Relaxed structures: C2/m HgCdO2(100) on F-43m CdTe(110)

4 cells of HgCdO2(100) on 3 of CdTe(110), with [001] along [001]; the film is strained by +0.9% and −0.1% in the plane and −0.6% along its normal. The learned potential PET-MAD placed the film on the substrate, for up to three pairs of terminations. DFT then relaxed up to 6 Å on each side of the interface, with the rest of the substrate held and the rest of the film rigid, and the same atoms of each slab alone.

The interface (62 Cd, 32 Hg, 64 O and 30 Te atoms), relaxed in r2SCAN+rVV10:
188
Lattice="0 6.5269 0 -13.8457 0 0 0 0 57.6" pbc="T T F"
Te -9.233 5.041 6.629
Te -4.618 5.041 6.629
Te -0.002 5.041 6.629
Cd -11.542 3.733 7.435
Cd -6.927 3.733 7.435
Cd -2.311 3.733 7.435
Cd -9.231 6.459 9.049
Cd -4.616 6.459 9.049
Cd -0.001 6.459 9.049
Te -11.541 1.579 9.177
Te -6.926 1.579 9.177
Te -2.31 1.579 9.177
Cd -11.538 3.264 11.44
Cd -6.923 3.264 11.44
Cd -2.308 3.264 11.44
Te -9.23 4.895 11.44
Te -4.615 4.895 11.44
Te 0 4.895 11.44
Cd -9.23 0 13.747
Cd -4.615 0 13.747
Cd 0 0 13.747
Te -11.538 1.632 13.747
Te -6.923 1.632 13.747
Te -2.308 1.632 13.747
Cd -11.538 3.264 16.055
Cd -6.923 3.264 16.055
Cd -2.308 3.264 16.055
Te -9.23 4.895 16.055
Te -4.615 4.895 16.055
Te 0 4.895 16.055
Cd -9.23 0 18.363
Cd -4.615 0 18.363
Cd 0 0 18.363
Te -11.538 1.632 18.363
Te -6.923 1.632 18.363
Te -2.308 1.632 18.363
Cd -11.538 3.264 20.67
Cd -6.923 3.264 20.67
Cd -2.308 3.264 20.67
Te -9.23 4.895 20.67
Te -4.615 4.895 20.67
Te 0 4.895 20.67
Cd -9.23 0 22.978
Cd -4.615 0 22.978
Cd 0 0 22.978
Te -11.538 1.632 22.978
Te -6.923 1.632 22.978
Te -2.308 1.632 22.978
Cd -6.931 3.365 25.163
Cd -11.568 3.257 25.274
Cd -2.293 3.253 25.277
Te -9.264 4.904 25.274
Te -4.596 4.902 25.274
Te -0.008 4.905 25.337
Cd -9.156 0.171 27.404
Cd -4.722 0.167 27.404
Te -11.556 1.719 27.607
Te -2.318 1.714 27.608
Te -6.937 1.921 27.579
Cd -0.014 6.398 27.728
O -8.773 5.859 29.497
O -5.127 5.858 29.496
O -12.327 5.827 29.57
O -1.579 5.826 29.574
Hg -8.762 3.935 30.083
Hg -5.138 3.934 30.083
Cd -6.95 0.66 30.248
Hg -12.244 3.947 30.236
Hg -1.663 3.947 30.242
Cd -10.515 0.669 30.282
Cd -3.388 0.668 30.285
Cd -0.031 0.682 30.546
O -8.738 2.072 30.813
O -5.165 2.071 30.815
O -12.175 2.091 30.995
O -1.733 2.091 30.999
O -6.955 0.163 32.448
O -10.411 0.166 32.488
O -3.5 0.165 32.491
O -0.032 0.177 32.699
Cd -8.683 1.58 33.09
Cd -5.228 1.58 33.091
Hg -10.395 4.827 33.131
Hg -6.955 4.816 33.09
Hg -3.516 4.827 33.133
Cd -12.116 1.593 33.19
Cd -1.795 1.593 33.191
Hg -0.032 4.816 33.242
O -0.032 2.939 33.819
O -10.377 2.97 33.797
O -6.956 2.955 33.754
O -3.535 2.969 33.798
O -12.148 1.028 35.362
O -8.686 1.028 35.362
O -5.225 1.028 35.362
O -1.764 1.028 35.362
Cd -10.417 2.408 36.028
Cd -6.956 2.408 36.028
Cd -3.494 2.408 36.028
Cd -0.033 2.408 36.028
Hg -12.148 5.672 36.028
Hg -8.687 5.672 36.028
Hg -5.225 5.672 36.028
Hg -1.764 5.672 36.028
O -12.148 3.788 36.694
O -8.686 3.788 36.694
O -5.225 3.788 36.694
O -1.764 3.788 36.694
O -10.417 1.787 38.257
O -6.956 1.787 38.257
O -3.494 1.787 38.257
O -0.033 1.787 38.257
Cd -12.148 3.167 38.923
Cd -8.686 3.167 38.923
Cd -5.225 3.167 38.923
Cd -1.764 3.167 38.923
Hg -10.417 6.43 38.924
Hg -6.956 6.43 38.924
Hg -3.494 6.43 38.924
Hg -0.033 6.43 38.924
O -10.417 4.547 39.589
O -6.956 4.547 39.589
O -3.494 4.547 39.589
O -0.033 4.547 39.589
O -12.148 2.546 41.153
O -8.686 2.546 41.153
O -5.225 2.546 41.153
O -1.764 2.546 41.153
Hg -12.148 0.662 41.819
Hg -8.687 0.662 41.819
Hg -5.225 0.662 41.819
Hg -1.764 0.662 41.819
Cd -10.417 3.926 41.819
Cd -6.956 3.926 41.819
Cd -3.494 3.926 41.819
Cd -0.033 3.926 41.819
O -12.148 5.306 42.485
O -8.686 5.306 42.485
O -5.225 5.306 42.485
O -1.764 5.306 42.485
O -10.417 3.304 44.049
O -6.956 3.304 44.049
O -3.494 3.304 44.049
O -0.033 3.304 44.049
Hg -10.417 1.421 44.715
Hg -6.956 1.421 44.715
Hg -3.494 1.421 44.715
Hg -0.033 1.421 44.715
Cd -12.148 4.685 44.715
Cd -8.686 4.685 44.715
Cd -5.225 4.685 44.715
Cd -1.764 4.685 44.715
O -10.417 6.065 45.38
O -6.956 6.065 45.38
O -3.494 6.065 45.38
O -0.033 6.065 45.38
O -12.149 4.197 46.986
O -8.688 4.197 46.986
O -5.226 4.197 46.986
O -1.765 4.197 46.986
Hg -12.147 2.317 47.546
Hg -8.686 2.317 47.546
Hg -5.225 2.317 47.546
Hg -1.763 2.317 47.546
Cd -10.418 5.569 47.627
Cd -6.957 5.569 47.627
Cd -3.495 5.569 47.627
Cd -0.034 5.569 47.627
O -12.147 0.443 48.119
O -8.686 0.443 48.119
O -5.224 0.443 48.119
O -1.763 0.443 48.119
O -10.418 5.219 49.973
O -6.957 5.219 49.973
O -3.495 5.219 49.973
O -0.034 5.219 49.973
Cd -12.149 0.153 50.373
Cd -8.687 0.153 50.373
Cd -5.226 0.153 50.373
Cd -1.764 0.153 50.373
Hg -10.416 3.308 50.487
Hg -6.954 3.308 50.487
Hg -3.493 3.308 50.487
Hg -0.031 3.308 50.487
O -10.416 1.406 50.966
O -6.955 1.406 50.966
O -3.493 1.406 50.966
O -0.032 1.406 50.966

The strained slab of C2/m HgCdO2(100) alone (32 Cd, 32 Hg and 64 O atoms), relaxed in r2SCAN+rVV10:
128
Lattice="0 6.5269 0 -13.8457 0 0 0 0 34.56" pbc="T T F"
O -12.152 5.761 6.676
O -8.69 5.761 6.676
O -5.229 5.761 6.676
O -1.768 5.761 6.676
Hg -12.151 3.863 7.176
Hg -8.69 3.863 7.176
Hg -5.229 3.863 7.176
Hg -1.767 3.863 7.176
Cd -10.421 0.488 7.274
Cd -6.96 0.488 7.274
Cd -3.498 0.488 7.274
Cd -0.037 0.488 7.274
O -12.152 1.944 7.681
O -8.69 1.944 7.681
O -5.229 1.944 7.681
O -1.768 1.944 7.681
O -10.423 0.193 9.525
O -6.962 0.193 9.525
O -3.5 0.193 9.525
O -0.039 0.193 9.525
Cd -12.154 1.587 10.029
Cd -8.692 1.587 10.029
Cd -5.231 1.587 10.029
Cd -1.77 1.587 10.029
Hg -10.423 4.841 10.104
Hg -6.962 4.841 10.103
Hg -3.5 4.841 10.104
Hg -0.039 4.841 10.104
O -10.423 2.955 10.664
O -6.962 2.955 10.664
O -3.5 2.955 10.664
O -0.039 2.955 10.664
O -12.156 1.085 12.268
O -8.695 1.085 12.268
O -5.234 1.085 12.268
O -1.772 1.085 12.268
Cd -10.426 2.465 12.933
Cd -6.964 2.465 12.933
Cd -3.503 2.465 12.933
Cd -0.041 2.465 12.933
Hg -12.156 5.728 12.934
Hg -8.695 5.728 12.934
Hg -5.234 5.728 12.934
Hg -1.772 5.728 12.934
O -12.156 3.845 13.599
O -8.695 3.845 13.599
O -5.234 3.845 13.599
O -1.772 3.845 13.599
O -10.426 1.843 15.163
O -6.964 1.843 15.163
O -3.503 1.843 15.163
O -0.042 1.843 15.163
Cd -12.156 3.224 15.829
Cd -8.695 3.224 15.829
Cd -5.233 3.224 15.829
Cd -1.772 3.224 15.829
Hg -10.426 6.487 15.829
Hg -6.964 6.487 15.829
Hg -3.503 6.487 15.829
Hg -0.042 6.487 15.829
O -10.426 4.604 16.495
O -6.964 4.604 16.495
O -3.503 4.604 16.495
O -0.042 4.604 16.495
O -12.156 2.602 18.059
O -8.695 2.602 18.059
O -5.234 2.602 18.059
O -1.772 2.602 18.059
Hg -12.156 0.719 18.725
Hg -8.695 0.719 18.725
Hg -5.234 0.719 18.725
Hg -1.772 0.719 18.725
Cd -10.426 3.983 18.725
Cd -6.964 3.983 18.725
Cd -3.503 3.983 18.725
Cd -0.041 3.983 18.725
O -12.156 5.363 19.391
O -8.695 5.363 19.391
O -5.234 5.363 19.391
O -1.772 5.363 19.391
O -10.426 3.361 20.954
O -6.964 3.361 20.954
O -3.503 3.361 20.954
O -0.042 3.361 20.954
Hg -10.426 1.478 21.621
Hg -6.964 1.478 21.621
Hg -3.503 1.478 21.621
Hg -0.042 1.478 21.621
Cd -12.156 4.742 21.62
Cd -8.695 4.742 21.62
Cd -5.233 4.742 21.62
Cd -1.772 4.742 21.62
O -10.426 6.122 22.286
O -6.964 6.122 22.286
O -3.503 6.122 22.286
O -0.042 6.122 22.286
O -12.157 4.254 23.892
O -8.696 4.254 23.892
O -5.235 4.254 23.892
O -1.773 4.254 23.892
Hg -12.156 2.374 24.452
Hg -8.695 2.374 24.452
Hg -5.233 2.374 24.452
Hg -1.772 2.374 24.452
Cd -10.426 5.626 24.533
Cd -6.965 5.626 24.533
Cd -3.504 5.626 24.533
Cd -0.042 5.626 24.533
O -12.156 0.5 25.025
O -8.694 0.5 25.025
O -5.233 0.5 25.025
O -1.771 0.5 25.025
O -10.427 5.276 26.879
O -6.965 5.276 26.879
O -3.504 5.276 26.879
O -0.042 5.276 26.879
Cd -12.157 0.209 27.279
Cd -8.695 0.209 27.279
Cd -5.234 0.209 27.279
Cd -1.773 0.209 27.279
Hg -10.424 3.364 27.393
Hg -6.963 3.364 27.393
Hg -3.501 3.364 27.393
Hg -0.04 3.364 27.393
O -10.425 1.463 27.871
O -6.963 1.463 27.871
O -3.502 1.463 27.871
O -0.041 1.463 27.871
